Relaxed crystal structures

YScGe (Pnma), no spin, relaxed in r2SCAN:
{"group": "Pnma", "cell": {"a": 7.463, "b": 4.191, "c": 8.867}, "sites": [["Y", "4c", 0.0401, 0.25, 0.6672], ["Sc", "4c", 0.1306, 0.25, 0.0594], ["Ge", "4c", 0.2574, 0.25, 0.3647]]}

YScGe (P-62m), relaxed in r2SCAN:
{"group": "P-62m", "cell": {"a": 7.567, "c": 4.191}, "sites": [["Y", "3g", 0.5885, 0, 0.5], ["Sc", "3f", 0.2471, 0, 0], ["Ge", "2c", "1/3", "2/3", 0], ["Ge", "1b", 0, 0, 0.5]]}

YScGe (Cmcm), relaxed in r2SCAN:
{"group": "Cmcm", "cell": {"a": 4.094, "b": 11.217, "c": 6.15}, "sites": [["Y", "4c", 0, 0.2954, 0.25], ["Sc", "4a", 0, 0, 0], ["Ge", "4c", 0, 0.6041, 0.25]]}
